Relaxed structures: YPdAu4

In YPdAu4, every Pd atom was replaced by Li or Cu. Each began in the structure of YPdAu4, and the atoms and the lattice relaxed within its symmetry.

YLiAu4 (R3m), relaxed in PBEsol:
{"group": "R3m", "cell": {"a": 5.451, "c": 12.4}, "sites": [["Au", "3a", 0, 0, 0.2542], ["Au", "9b", 0.0006, 0.5003, 0.1261], ["Li", "3a", 0, 0, 0.6243], ["Y", "3a", 0, 0, 0.0083]]}

YCuAu4 (R3m), relaxed in PBEsol:
{"group": "R3m", "cell": {"a": 5.438, "c": 12.466}, "sites": [["Au", "3a", 0, 0, 0.254], ["Au", "9b", 0.0009, 0.5004, 0.1266], ["Cu", "3a", 0, 0, 0.6261], ["Y", "3a", 0, 0, 0.0051]]}

YLiAu4 (R3m), held on the lattice of YPdAu4, relaxed in r2SCAN:
{"group": "R3m", "cell": {"a": 5.436, "c": 13.328}, "sites": [["Au", "3a", 0, 0, 0.2552], ["Au", "9b", 0.0004, 0.5002, 0.1263], ["Li", "3a", 0, 0, 0.6231], ["Y", "3a", 0, 0, 0.0078]]}

YLiAu4 (R3m), held on the lattice of YPdAu4, relaxed in PBEsol:
{"group": "R3m", "cell": {"a": 5.387, "c": 13.2}, "sites": [["Au", "3a", 0, 0, 0.2546], ["Au", "9b", 0.0006, 0.5003, 0.1265], ["Li", "3a", 0, 0, 0.6237], ["Y", "3a", 0, 0, 0.0073]]}
